Relaxed point defects in Ag5Ba2LaSe6 (C2/m)

Each is one defect in a periodic cell, named by the atoms that it adds and removes. Nearby atoms may have rearranged, and its site needn't be the most stable one. Unless it was free, the lattice is the bulk crystal's, which may come from another functional.

Se in place of one La atom (Ag20Ba8La3Se25, charge -4, atomic moments summing to 0.7 μB), relaxed in r2SCAN+rVV10:
56
Lattice="-7.1639 6.6258 -0.0486 0.6693 0 -11.471 -7.1639 -11.043 -0.0486" pbc="T T T"
Ag -6.418 -2.049 -11.491
Ag -6.449 2.092 -11.508
Ag -6.509 -6.514 -11.367
Ag -1.918 2.151 -11.45
Ag -8.402 -4.36 -11.144
Ag -1.15 -2.258 -11.058
Ag -8.548 -0.008 -11.067
Se -11.137 -4.495 -10.542
Se -4.093 -6.533 -10.42
Se -4.156 -2.14 -10.371
Se -4.311 2.149 -10.185
Se -6.951 -8.937 -9.918
Se -7.841 -4.357 -8.57
Ag -6.247 -2.215 -8.603
Se -7.773 4.462 -8.562
Se -7.882 -0.078 -8.525
Ag -6.458 2.157 -8.508
Ag -6.647 -6.786 -8.277
Ba -10.241 -6.606 -8.173
Ba -3.083 -4.408 -8.174
Ba -10.598 -2.221 -8.139
Ag -6.638 -10.739 -8.025
Ba -2.985 0.032 -8.036
Se -8.164 -8.724 -7.065
Se -4.784 -6.425 -6.373
Se -11.946 -4.582 -6.347
Se -4.835 -2.188 -6.334
Se -4.865 2.13 -6.325
La -6.85 -4.437 -5.76
La -6.842 -0.035 -5.728
La -6.77 4.385 -5.701
Se -8.858 -2.166 -5.157
Se -8.822 2.126 -5.157
Se -8.988 -6.212 -5.073
Se -1.737 -0.429 -5.015
Ba -2.939 2.194 -3.61
Ba -10.712 -0.042 -3.366
Ba -10.702 -4.337 -3.209
Ba -3.442 -2.323 -3.239
Ag -7.318 -6.641 -3.037
Ag -7.3 -2.113 -2.956
Ag -0.026 -0.105 -2.971
Se -5.699 0.041 -2.958
Se -5.922 -8.838 -2.903
Se -5.864 -4.401 -2.902
Ag -7.35 2.16 -2.934
Se -5.684 4.246 -2.927
Se -9.363 -6.584 -1.24
Se -9.314 -2.141 -1.177
Se -2.161 -0.161 -1.197
Se -9.376 2.182 -1.143
Ag -12.576 -2.195 -0.387
Ag -4.951 0.087 -0.444
Ag -5.088 4.289 -0.362
Ag -5.319 -4.357 -0.331
Ag -7.012 6.445 -0.061

Ag in place of one Se atom (Ag21Ba8La4Se23, charge +1), loosely relaxed in r2SCAN+rVV10:
56
Lattice="-7.1639 6.6258 -0.0486 0.6693 0 -11.471 -7.1639 -11.043 -0.0486" pbc="T T T"
Ag -6.556 -6.64 -11.482
Ag -6.538 2.08 -11.482
Ag -8.397 -8.881 -11.16
Ag -8.254 -4.38 -11.163
Ag -1.167 -2.197 -11.143
Ag -8.539 0 -11.123
Ag -10.983 -4.452 -10.743
Se -4.28 -6.66 -10.381
Se -4.241 -2.211 -10.431
Se -4.232 2.236 -10.419
Ag -13.142 -4.438 -8.926
Se -7.739 -8.901 -8.631
Ag -6.354 -6.598 -8.576
Se -7.923 -4.41 -8.59
Ag -6.314 -2.229 -8.628
Se -7.81 0.016 -8.599
Ag -6.281 2.218 -8.597
Se -7.744 4.479 -8.649
Ba -10.202 -6.725 -8.185
Ba -3.068 -4.386 -8.216
Ba -10.242 -2.13 -8.17
Ba -3.09 -0.019 -8.225
Se -11.99 -4.43 -6.515
Se -4.865 -2.215 -6.362
Se -4.874 -6.595 -6.337
Se -4.847 2.2 -6.335
La -6.829 -8.858 -5.803
La -6.83 -4.401 -5.758
La -6.826 0.004 -5.772
La -6.841 4.423 -5.826
Se -8.809 -6.646 -5.18
Se -8.829 -2.203 -5.176
Se -1.656 -0.006 -5.192
Se -8.818 2.222 -5.216
Ba -10.599 -4.413 -3.391
Ba -3.433 -2.2 -3.302
Ba -10.593 0.018 -3.338
Ba -3.426 2.185 -3.289
Se -5.864 -8.849 -2.962
Se -5.844 4.433 -3
Ag -7.402 -6.636 -2.897
Se -5.884 -4.427 -2.932
Ag -7.394 -2.207 -2.922
Se -5.887 0.002 -2.94
Ag -0.227 -0.007 -2.932
Ag -7.399 2.233 -2.927
Se -9.525 -6.59 -1.07
Se -9.509 -2.234 -1.093
Se -2.256 -0.001 -1.112
Se -9.468 2.21 -1.134
Ag -12.504 -2.142 -0.468
Ag -5.292 -4.431 -0.362
Ag -5.149 0.005 -0.422
Ag -5.412 4.307 -0.449
Ag -14.213 -4.413 -0.17
Ag -7.181 -2.097 -0.056

Ag in place of one Se atom (Ag21Ba8La4Se23, charge +3), loosely relaxed in r2SCAN+rVV10:
56
Lattice="-7.1639 6.6258 -0.0486 0.6693 0 -11.471 -7.1639 -11.043 -0.0486" pbc="T T T"
Ag -6.607 -6.809 -11.452
Ag -13.635 -4.401 -11.532
Ag -6.597 -1.949 -11.46
Ag -6.449 2.134 -11.5
Ag -8.645 -4.383 -11.422
Ag -8.56 -8.956 -11.107
Ag -1.15 -2.246 -11.101
Ag -8.594 0.203 -11.116
Se -4.337 -6.593 -10.37
Se -11.339 -4.404 -10.38
Se -4.296 -2.283 -10.432
Se -4.238 2.146 -10.363
Ag -6.111 -4.387 -10.15
Se -7.9 -8.792 -8.575
Ag -6.329 -6.769 -8.567
Ag -13.503 -4.372 -8.645
Ag -6.24 -1.974 -8.601
Se -7.932 -0.042 -8.598
Ag -6.347 2.143 -8.591
Se -7.791 4.422 -8.605
Ba -10.444 -6.712 -8.21
Ba -10.385 -2.173 -8.175
Ba -3.074 -0.016 -8.156
Ba -3.042 -4.389 -8.1
Se -4.931 -6.568 -6.365
Se -12.067 -4.384 -6.385
Se -4.927 -2.256 -6.368
Se -4.895 2.17 -6.328
La -6.871 0 -5.751
La -6.912 -8.833 -5.725
La -6.85 4.413 -5.747
La -6.788 -4.423 -5.505
Se -8.858 -6.558 -5.232
Se -8.851 -2.266 -5.231
Se -8.841 2.199 -5.192
Se -1.687 -0.014 -5.135
Ba -10.677 -4.408 -3.364
Ba -10.626 0.016 -3.396
Ba -3.425 -2.203 -3.325
Ba -3.472 2.178 -3.293
Ag -7.226 2.182 -3.056
Se -5.926 -8.806 -2.905
Ag -7.498 -6.636 -2.901
Ag -7.497 -2.204 -2.896
Se -5.889 -0.079 -2.936
Ag -0.225 -0.004 -2.878
Se -5.867 4.427 -2.897
Se -5.961 -4.417 -2.79
Se -9.273 2.258 -1.297
Se -9.507 -6.679 -1.076
Se -9.528 -2.075 -1.07
Se -2.28 -0.063 -1.076
Ag -4.621 -4.474 -0.509
Ag -12.389 -2.237 -0.447
Ag -5.112 -0.015 -0.443
Ag -5.281 4.4 -0.329

Ag in place of one Se atom (Ag21Ba8La4Se23, charge -1), relaxed in r2SCAN+rVV10:
56
Lattice="-7.1639 6.6258 -0.0486 0.6693 0 -11.471 -7.1639 -11.043 -0.0486" pbc="T T T"
Ag -6.515 1.93 -11.494
Ag -8.547 -8.784 -11.186
Ag -8.545 -0.037 -11.151
Ag -8.645 -4.307 -11.084
Ag -0.857 -2.15 -11.121
Ag -11.244 -4.397 -10.577
Se -4.221 -6.661 -10.403
Se -4.211 -2.23 -10.412
Se -4.198 2.232 -10.446
Ag -13.421 -4.725 -8.918
Se -7.742 -8.922 -8.671
Ag -6.263 -6.699 -8.6
Se -7.669 -4.437 -8.616
Ag -6.249 -2.17 -8.621
Se -7.79 0.027 -8.62
Ag -6.283 2.272 -8.63
Se -8.013 4.318 -8.441
Ba -10.132 -6.644 -8.308
Ba -10.161 -2.225 -8.266
Ba -3.148 -4.457 -8.182
Ba -3.088 0.003 -8.227
Se -12.011 -4.463 -6.599
Se -4.829 2.225 -6.376
Se -4.835 -6.664 -6.331
Se -4.835 -2.189 -6.332
La -6.806 -8.875 -5.846
La -6.807 -4.419 -5.784
La -6.818 0.016 -5.789
La -6.825 4.418 -5.754
Se -8.782 -6.646 -5.25
Se -8.803 -2.226 -5.243
Se -1.635 0.027 -5.174
Se -8.803 2.194 -5.186
Ba -10.563 -4.422 -3.379
Ba -10.535 0.029 -3.362
Ba -3.399 -2.179 -3.296
Ba -3.418 2.272 -3.314
Se -5.807 -8.848 -3.006
Ag -7.371 -6.653 -2.953
Se -5.821 -4.438 -2.966
Ag -7.283 -2.192 -3.015
Se -5.843 0.04 -2.986
Ag -0.204 0.004 -2.884
Ag -7.378 2.255 -2.902
Se -5.808 4.445 -2.917
Se -9.323 -2.159 -1.27
Se -2.374 0.08 -1.206
Se -9.405 -6.543 -1.136
Se -9.466 2.264 -1.102
Ag -12.201 -2.157 -0.556
Ag -5.184 -4.429 -0.412
Ag -5.098 -0.042 -0.434
Ag -7.235 -10.82 -0.059
Ag -7.142 -6.651 -0.065
Ag -7.135 -2.194 -0.051
Ag -5.91 4.45 -0.127

Ag in place of one Se atom (Ag21Ba8La4Se23, charge -3), relaxed in r2SCAN+rVV10:
56
Lattice="-7.1639 6.6258 -0.0486 0.6693 0 -11.471 -7.1639 -11.043 -0.0486" pbc="T T T"
Ag -6.505 -6.199 -11.493
Ag -6.45 1.821 -11.513
Ag -7.96 -8.695 -11.313
Ag -7.897 4.305 -11.241
Ag -8.559 -0.082 -11.135
Ag -8.744 -4.368 -11.023
Ag -11.334 -4.361 -10.595
Se -4.144 -6.486 -10.419
Se -4.222 -2.219 -10.351
Se -4.124 2.068 -10.417
Ag -13.507 -4.51 -8.849
Ag -6.248 -6.741 -8.665
Ag -6.241 2.276 -8.685
Se -7.654 -4.43 -8.587
Ag -6.263 -2.167 -8.601
Se -7.798 0.033 -8.601
Se -7.894 -8.837 -8.521
Se -7.963 4.348 -8.473
Ba -10.205 -6.616 -8.39
Ba -10.204 -2.227 -8.361
Ba -3.122 -4.426 -8.154
Ba -3.058 -0.007 -8.188
Se -12.01 -4.442 -6.586
Se -4.822 -6.641 -6.357
Se -4.85 2.205 -6.369
Se -4.841 -2.188 -6.314
La -6.807 -8.848 -5.811
La -6.828 -4.438 -5.788
La -6.829 0.003 -5.79
La -6.81 4.422 -5.784
Se -8.819 -2.231 -5.263
Se -8.808 -6.626 -5.243
Se -1.623 0.007 -5.157
Se -8.795 2.189 -5.183
Ba -10.57 -4.417 -3.366
Ba -10.545 -0.02 -3.355
Ba -3.389 -2.211 -3.31
Ba -3.404 2.25 -3.294
Se -5.725 -8.832 -3.044
Se -5.82 -4.442 -2.992
Ag -7.355 -2.213 -2.986
Se -5.864 0.001 -3.008
Se -5.782 4.44 -2.984
Ag -7.35 -6.703 -2.93
Ag -0.154 0.037 -2.869
Ag -7.327 2.265 -2.91
Se -2.406 -0.001 -1.262
Se -9.424 -6.543 -1.205
Se -9.359 -2.216 -1.202
Se -9.429 2.178 -1.165
Ag -5.058 -4.299 -0.491
Ag -5.025 -0.108 -0.485
Ag -5.849 -8.704 -0.207
Ag -7.129 -2.222 -0.052
Ag -5.787 4.337 -0.112
Ag -0.112 0.021 -0.012

Ag in place of one Se atom (Ag21Ba8La4Se23, charge +2, atomic moments summing to 0.6 μB), relaxed in r2SCAN+rVV10:
56
Lattice="-7.1639 6.6258 -0.0486 0.6693 0 -11.471 -7.1639 -11.043 -0.0486" pbc="T T T"
Ag -13.634 -4.399 -11.563
Ag -6.506 2.139 -11.507
Ag -6.586 -6.665 -11.435
Ag -6.591 -2.075 -11.448
Ag -8.68 -4.416 -11.234
Ag -8.508 -8.884 -11.148
Ag -1.186 -2.218 -11.11
Ag -8.59 0.085 -11.132
Se -11.353 -4.412 -10.411
Se -4.274 -2.261 -10.421
Se -4.248 2.162 -10.403
Se -4.3 -6.634 -10.346
Ag -6.319 -4.361 -9.811
Se -7.875 -8.845 -8.598
Ag -13.476 -4.403 -8.648
Ag -6.254 -1.94 -8.554
Se -7.908 0.016 -8.593
Ag -6.316 2.181 -8.606
Se -7.796 4.424 -8.609
Ag -6.379 -6.754 -8.517
Ba -10.359 -6.698 -8.25
Ba -10.312 -2.194 -8.217
Ba -3.082 -0.014 -8.186
Ba -3.055 -4.39 -8.132
Se -4.883 -6.601 -6.365
Se -12.021 -4.404 -6.401
Se -4.886 -2.226 -6.352
Se -4.869 2.19 -6.345
La -6.858 0.016 -5.75
La -6.841 4.416 -5.762
La -6.875 -8.849 -5.748
La -6.774 -4.424 -5.618
Se -8.822 -6.575 -5.254
Se -8.823 -2.262 -5.245
Se -8.839 2.207 -5.192
Se -1.676 -0.011 -5.15
Ba -10.627 -4.421 -3.363
Ba -10.6 -0.003 -3.378
Ba -3.419 -2.2 -3.301
Ba -3.454 2.191 -3.308
Ag -7.324 2.195 -2.979
Se -5.885 -8.827 -2.937
Ag -7.435 -6.642 -2.926
Se -5.912 -4.422 -2.883
Ag -7.448 -2.212 -2.912
Se -5.884 -0.043 -2.945
Ag -0.224 -0.002 -2.89
Se -5.866 4.417 -2.929
Se -9.406 2.233 -1.206
Se -9.468 -6.656 -1.142
Se -9.496 -2.154 -1.119
Se -2.278 -0.028 -1.084
Ag -12.424 -2.194 -0.453
Ag -4.926 -4.487 -0.449
Ag -5.191 -0.028 -0.427
Ag -5.284 4.394 -0.366

Ag in place of one Se atom (Ag21Ba8La4Se23, charge -2, atomic moments summing to 0.6 μB), loosely relaxed in r2SCAN+rVV10:
56
Lattice="-7.1639 6.6258 -0.0486 0.6693 0 -11.471 -7.1639 -11.043 -0.0486" pbc="T T T"
Ag -6.527 -6.229 -11.478
Ag -6.468 1.832 -11.513
Ag -8.067 -8.719 -11.284
Ag -7.964 4.304 -11.199
Ag -8.564 -0.079 -11.137
Ag -8.699 -4.319 -11.022
Ag -11.302 -4.356 -10.632
Se -4.188 -6.576 -10.436
Se -4.214 -2.222 -10.374
Se -4.141 2.14 -10.447
Ag -13.445 -4.557 -8.858
Ag -6.242 2.277 -8.679
Se -7.824 -8.863 -8.595
Ag -6.237 -6.708 -8.621
Se -7.654 -4.429 -8.59
Ag -6.256 -2.162 -8.614
Se -7.79 0.035 -8.614
Se -7.961 4.35 -8.473
Ba -10.172 -6.616 -8.366
Ba -10.181 -2.227 -8.327
Ba -3.118 -4.436 -8.183
Ba -3.062 0.006 -8.217
Se -11.998 -4.444 -6.574
Se -4.833 2.217 -6.379
Se -4.808 -6.654 -6.344
Se -4.832 -2.19 -6.326
La -6.807 -8.851 -5.817
La -6.81 -4.442 -5.779
La -6.817 0.015 -5.793
La -6.811 4.417 -5.778
Se -8.807 -2.227 -5.255
Se -8.795 -6.633 -5.234
Se -1.625 0.014 -5.173
Se -8.797 2.189 -5.192
Ba -10.565 -4.422 -3.365
Ba -3.383 -2.2 -3.304
Ba -10.545 -0.007 -3.341
Ba -3.403 2.254 -3.3
Se -5.755 -8.842 -3.023
Se -5.821 -4.441 -2.976
Ag -7.341 -2.206 -2.985
Se -5.85 0.006 -3.004
Se -5.794 4.439 -2.955
Ag -7.365 -6.682 -2.912
Ag -0.182 0.017 -2.882
Ag -7.337 2.247 -2.922
Se -9.441 -6.539 -1.153
Se -9.36 -2.207 -1.212
Se -2.397 0.03 -1.228
Se -9.433 2.191 -1.155
Ag -5.069 -4.339 -0.465
Ag -5.04 -0.088 -0.468
Ag -5.838 -8.715 -0.3
Ag -7.126 -2.219 -0.062
Ag -5.812 4.35 -0.14
Ag -0.126 0.005 -0.005

Ag in place of one Ba atom (Ag21Ba7La4Se24, charge -1), loosely relaxed in r2SCAN+rVV10:
56
Lattice="-7.1639 6.6258 -0.0486 0.6693 0 -11.471 -7.1639 -11.043 -0.0486" pbc="T T T"
Ag -6.496 -2.23 -11.465
Ag -6.477 2.244 -11.511
Ag -8.423 -8.795 -11.194
Ag -8.393 -4.452 -11.153
Ag -8.383 -0.046 -11.164
Ag -1.259 -2.169 -11.075
Se -4.204 -6.663 -10.392
Se -11.379 -4.465 -10.439
Se -4.22 -2.239 -10.375
Se -4.218 2.181 -10.398
Ag -13.514 -4.46 -8.76
Se -7.822 -8.87 -8.614
Ag -6.276 -6.666 -8.603
Se -7.803 -4.441 -8.574
Ag -6.293 -2.224 -8.571
Se -7.818 -0.008 -8.572
Ag -6.286 2.195 -8.61
Se -7.855 4.372 -8.557
Ba -10.217 -6.659 -8.27
Ba -10.232 -2.243 -8.27
Ba -3.109 -4.462 -8.168
Ba -3.089 -0.033 -8.196
Se -12.029 -4.494 -6.508
Se -4.828 2.194 -6.356
Se -4.835 -6.668 -6.326
Se -4.855 -2.237 -6.314
La -6.827 -8.867 -5.788
La -6.883 -4.489 -5.718
La -6.819 0.01 -5.747
La -6.826 4.382 -5.723
Se -8.786 -6.716 -5.244
Se -8.774 -2.199 -5.201
Se -1.673 -0.011 -5.161
Se -8.835 2.176 -5.182
Ag -10.985 -3.357 -4.337
Ba -3.406 -2.214 -3.274
Ba -10.547 -0.021 -3.284
Ba -3.42 2.316 -3.287
Ag -7.37 -6.639 -2.976
Se -5.852 4.428 -2.951
Se -5.823 -8.907 -2.935
Se -5.807 -4.448 -2.937
Ag -7.345 -2.239 -2.907
Se -5.829 0.002 -2.941
Ag -0.232 -0.029 -2.922
Ag -7.368 2.243 -2.926
Se -9.381 -6.595 -1.176
Se -9.405 -2.249 -1.153
Se -2.273 0.012 -1.101
Se -9.435 2.22 -1.099
Ag -12.252 -2.262 -0.463
Ag -5.12 4.409 -0.452
Ag -5.245 -4.447 -0.371
Ag -5.24 -0.03 -0.383
Ag -14.281 -4.421 -0.163
Ag -7.125 -6.707 -0.054

Ag in place of one La atom (Ag21Ba8La3Se24, charge -2), loosely relaxed in r2SCAN+rVV10:
56
Lattice="-7.1639 6.6258 -0.0486 0.6693 0 -11.471 -7.1639 -11.043 -0.0486" pbc="T T T"
Ag -6.514 -6.658 -11.515
Ag -6.479 -2.176 -11.517
Ag -8.493 -8.821 -11.191
Ag -8.42 -4.406 -11.145
Ag -1.2 -2.214 -11.126
Ag -8.499 -0.018 -11.126
Se -11.367 -4.399 -10.464
Se -4.238 -6.641 -10.399
Se -4.208 -2.207 -10.404
Se -4.24 2.202 -10.398
Se -7.742 -8.827 -8.683
Ag -6.329 -6.557 -8.569
Ag -13.436 -4.442 -8.626
Se -7.866 -4.345 -8.583
Ag -6.279 -2.18 -8.613
Se -7.875 -0.019 -8.576
Ag -6.308 2.154 -8.607
Se -7.811 4.391 -8.61
Ba -10.203 -6.618 -8.236
Ba -3.118 -4.433 -8.182
Ba -2.994 0.026 -8.194
Ba -10.47 -2.208 -8.114
Se -4.816 -6.478 -6.372
Se -11.966 -4.534 -6.409
Se -4.841 -2.188 -6.359
Se -4.83 2.186 -6.371
Ag -7.734 -8.84 -5.934
La -6.834 -4.46 -5.788
La -6.83 -0.005 -5.786
La -6.789 4.472 -5.786
Se -8.887 -6.549 -5.202
Se -8.813 -2.188 -5.196
Se -1.715 -0.102 -5.153
Se -8.801 2.196 -5.206
Ba -10.641 -4.398 -3.381
Ba -10.66 -0.03 -3.408
Ba -3.281 2.208 -3.378
Ba -3.391 -2.214 -3.312
Se -5.874 -8.838 -3
Ag -7.358 -6.656 -2.985
Ag -7.352 -2.17 -2.958
Se -5.789 0.01 -2.983
Ag -7.374 2.174 -2.952
Se -5.822 4.364 -2.955
Se -5.851 -4.404 -2.945
Ag -0.156 -0.001 -2.95
Se -9.45 -6.597 -1.169
Se -9.406 -2.195 -1.174
Se -9.438 2.19 -1.158
Se -2.256 -0.017 -1.124
Ag -12.395 -2.199 -0.542
Ag -5.253 -4.443 -0.387
Ag -5.167 -0.001 -0.429
Ag -5.236 4.439 -0.393
Ag -7.149 -10.991 -0.054
Ag -7.167 2.157 -0.05

Ba in place of one Se atom (Ag20Ba9La4Se23, charge +2), loosely relaxed in r2SCAN+rVV10:
56
Lattice="-7.1639 6.6258 -0.0486 0.6693 0 -11.471 -7.1639 -11.043 -0.0486" pbc="T T T"
Ag -6.55 1.901 -11.471
Ag -6.618 -1.919 -11.446
Ag -5.357 4.537 -11.334
Ag -6.768 -6.556 -11.165
Ag -8.603 -8.806 -11.108
Ag -1.102 -2.096 -11.084
Ag -8.727 0.033 -11.054
Ba -10.057 -4.398 -10.974
Se -4.341 -2.258 -10.427
Se -4.253 2.299 -10.441
Se -4.372 -6.765 -10.259
Ag -13.072 -4.784 -9.088
Se -7.762 -8.958 -8.649
Se -7.999 -4.446 -8.582
Ag -6.372 -2.281 -8.596
Se -7.839 -0.01 -8.588
Ag -6.315 2.213 -8.583
Se -7.902 4.385 -8.525
Ag -6.463 -6.639 -8.408
Ba -3.11 -4.403 -8.174
Ba -3.142 -0.05 -8.237
Ba -10.237 -6.884 -8.005
Ba -10.284 -2.069 -7.939
Se -12.079 -4.483 -6.618
Se -4.915 -6.603 -6.274
Se -4.905 -2.233 -6.342
Se -4.898 2.163 -6.296
La -6.92 -8.908 -5.842
La -6.862 -4.417 -5.765
La -6.85 0.002 -5.759
La -6.904 4.378 -5.729
Se -1.707 -0.016 -5.161
Se -8.859 2.192 -5.174
Se -8.788 -6.686 -5.13
Se -8.824 -2.234 -5.128
Ba -10.685 -4.504 -3.638
Ba -10.529 0.024 -3.364
Ba -3.409 -2.158 -3.254
Ba -3.484 2.193 -3.271
Se -5.812 -8.951 -3.06
Se -5.743 -4.437 -2.962
Ag -7.299 -2.109 -2.964
Ag -7.266 -6.753 -2.907
Ag -0.269 -0.061 -2.897
Se -5.891 0.043 -2.919
Ag -7.421 2.254 -2.905
Se -5.88 4.417 -2.81
Ag -7.831 -4.353 -1.383
Se -9.449 -6.577 -1.217
Se -9.5 -2.178 -1.209
Se -2.311 0.058 -1.094
Se -9.474 2.253 -1.071
Ag -5.509 -8.398 -0.646
Ag -5.066 -0.016 -0.404
Ag -5.08 -4.534 -0.302
Ag -7.074 -10.672 -0.09

Ba in place of one Se atom (Ag20Ba9La4Se23, charge +4), loosely relaxed in r2SCAN+rVV10:
56
Lattice="-7.1639 6.6258 -0.0486 0.6693 0 -11.471 -7.1639 -11.043 -0.0486" pbc="T T T"
Ag -6.416 6.461 -11.496
Ag -6.57 2.155 -11.445
Ag -6.661 -1.947 -11.259
Ag -8.657 -8.763 -11.126
Ag -1.281 -2.194 -11.022
Ag -8.664 0.13 -11.029
Se -4.337 -6.741 -10.399
Se -11.314 -4.424 -10.292
Se -4.362 -2.305 -10.328
Se -4.319 2.157 -10.338
Ag -5.991 -8.851 -9.974
Ba -7.03 -5.551 -9.414
Ag -13.558 -4.485 -8.559
Se -8.077 -8.532 -8.518
Ag -6.188 -1.826 -8.488
Se -7.952 0.013 -8.496
Ag -6.388 2.162 -8.521
Se -7.843 4.439 -8.522
Ba -10.783 -6.712 -8.108
Ba -3.048 -4.337 -8.073
Ba -3.096 0.047 -8.13
Ba -10.385 -2.05 -8.028
Se -5.144 -6.406 -6.601
Se -12.18 -4.249 -6.331
Se -4.885 -2.125 -6.277
Se -4.975 2.253 -6.203
La -6.982 -8.677 -5.758
La -6.896 0.103 -5.649
La -6.967 4.509 -5.631
La -6.761 -4.241 -5.47
Se -8.956 -6.35 -5.378
Se -8.864 -2.181 -5.158
Se -1.741 0.149 -5.082
Se -8.902 2.287 -5.105
Ba -10.749 -4.349 -3.381
Ba -10.571 0.074 -3.346
Ag -7.685 -6.462 -3.189
Ba -3.397 -2.056 -3.189
Ba -3.492 2.327 -3.174
Se -5.981 -8.631 -2.944
Se -5.776 -4.334 -2.861
Ag -7.412 -1.996 -2.888
Ag -7.409 2.29 -2.878
Se -5.878 0.104 -2.842
Ag -0.286 0.146 -2.84
Se -5.959 4.535 -2.811
Ag -7.855 -4.318 -1.226
Se -9.442 -2.131 -1.099
Se -9.497 2.285 -1.095
Se -9.389 -6.401 -0.867
Se -2.262 0.068 -0.948
Ag -6.838 -7.178 -0.749
Ag -12.014 -2.586 -0.67
Ag -5.03 -4.497 -0.299
Ag -5.184 -0.063 -0.332
Ag -5.188 4.342 -0.322

Ba in place of one Se atom (Ag20Ba9La4Se23, charge +3, atomic moments summing to 0.4 μB), loosely relaxed in r2SCAN+rVV10:
56
Lattice="-7.1639 6.6258 -0.0486 0.6693 0 -11.471 -7.1639 -11.043 -0.0486" pbc="T T T"
Ag -6.443 6.481 -11.493
Ag -6.582 2.203 -11.44
Ag -8.627 -8.75 -11.133
Ag -6.747 -2.018 -11.099
Ag -1.358 -2.168 -11.021
Ag -8.629 0.153 -11.008
Se -4.289 -6.726 -10.395
Se -4.314 2.173 -10.365
Se -11.338 -4.438 -10.318
Se -4.416 -2.299 -10.247
Ag -5.948 -8.819 -9.967
Ba -7.048 -5.585 -9.425
Ag -13.585 -4.46 -8.565
Se -8.081 -8.598 -8.526
Se -7.832 0.019 -8.506
Ag -6.382 2.224 -8.527
Se -7.879 4.464 -8.528
Ag -6.472 -2.299 -8.317
Ba -10.752 -6.692 -8.121
Ba -3.05 -4.369 -8.073
Ba -10.224 -2.109 -8.077
Ba -3.198 0.025 -8.136
Se -5.109 -6.442 -6.578
Se -12.154 -4.253 -6.357
Se -4.861 -2.093 -6.231
Se -4.97 2.283 -6.207
La -6.945 -8.681 -5.776
La -6.876 0.105 -5.653
La -6.964 4.526 -5.654
La -6.802 -4.208 -5.587
Se -8.949 -6.379 -5.374
Se -8.88 -2.132 -5.11
Se -1.734 0.161 -5.093
Se -8.89 2.297 -5.105
Ba -10.729 -4.335 -3.393
Ba -10.594 0.09 -3.355
Ag -7.627 -6.435 -3.212
Ba -3.415 -2.05 -3.201
Ba -3.471 2.344 -3.192
Se -5.971 -8.64 -2.946
Se -5.787 -4.32 -2.893
Ag -7.376 -1.986 -2.888
Ag -7.406 2.309 -2.872
Se -5.862 0.135 -2.827
Ag -0.284 0.145 -2.843
Se -5.942 4.548 -2.84
Ag -7.848 -4.296 -1.227
Se -9.424 -2.103 -1.112
Se -9.504 2.294 -1.1
Se -2.276 0.083 -0.966
Se -9.363 -6.41 -0.904
Ag -6.774 -7.124 -0.761
Ag -11.981 -2.567 -0.666
Ag -5.053 -4.439 -0.313
Ag -5.267 -0.112 -0.289
Ag -5.185 4.36 -0.348

Ba in place of one Se atom (Ag20Ba9La4Se23, charge +1, atomic moments summing to 0.6 μB), loosely relaxed in r2SCAN+rVV10:
56
Lattice="-7.1639 6.6258 -0.0486 0.6693 0 -11.471 -7.1639 -11.043 -0.0486" pbc="T T T"
Ag -6.626 -1.898 -11.464
Ag -8.161 -8.862 -11.188
Ag -6.7 -6.41 -11.191
Ba -10.228 -4.608 -11.097
Ag -1.242 -2.145 -11.102
Ag -8.702 0.065 -11.078
Se -4.115 2.197 -10.469
Se -4.36 -2.261 -10.41
Ag -5.59 4.345 -10.401
Se -4.297 -6.668 -10.347
Ag -13.176 -4.397 -8.976
Se -8.035 -4.454 -8.67
Se -7.807 -8.913 -8.577
Ag -6.409 -2.298 -8.609
Se -7.837 -0.007 -8.6
Ag -6.286 2.177 -8.626
Ag -6.408 -6.626 -8.455
Se -7.95 4.365 -8.505
Ba -3.127 -4.419 -8.18
Ba -3.131 -0.046 -8.227
Ba -10.302 -2.051 -8.062
Ba -10.22 -6.864 -7.986
Se -12.057 -4.458 -6.588
Se -4.918 -2.223 -6.367
Se -4.897 -6.579 -6.302
Se -4.906 2.173 -6.315
La -6.872 -8.875 -5.788
La -6.883 -4.41 -5.821
La -6.868 0.013 -5.778
La -6.9 4.398 -5.735
Se -8.842 -2.214 -5.186
Se -1.685 0.008 -5.158
Se -8.854 2.199 -5.18
Se -8.783 -6.659 -5.139
Ba -10.676 -4.458 -3.646
Ba -3.394 -2.158 -3.297
Ba -10.541 0.028 -3.339
Ba -3.486 2.216 -3.276
Se -5.738 -8.861 -3.039
Se -5.753 -4.384 -3.017
Ag -7.372 -2.059 -2.984
Se -5.892 0.049 -2.957
Ag -7.217 -6.713 -2.931
Ag -0.209 0.027 -2.895
Ag -7.371 2.315 -2.937
Se -5.849 4.476 -2.882
Ag -7.866 -4.3 -1.428
Se -9.365 -6.63 -1.264
Se -9.548 -2.21 -1.147
Se -2.342 0.034 -1.142
Se -9.406 2.249 -1.116
Ag -5.042 -0.087 -0.458
Ag -5.871 -8.705 -0.358
Ag -5.087 -4.47 -0.381
Ag -14.261 -4.452 -0.157
Ag -7.109 1.868 -0.072
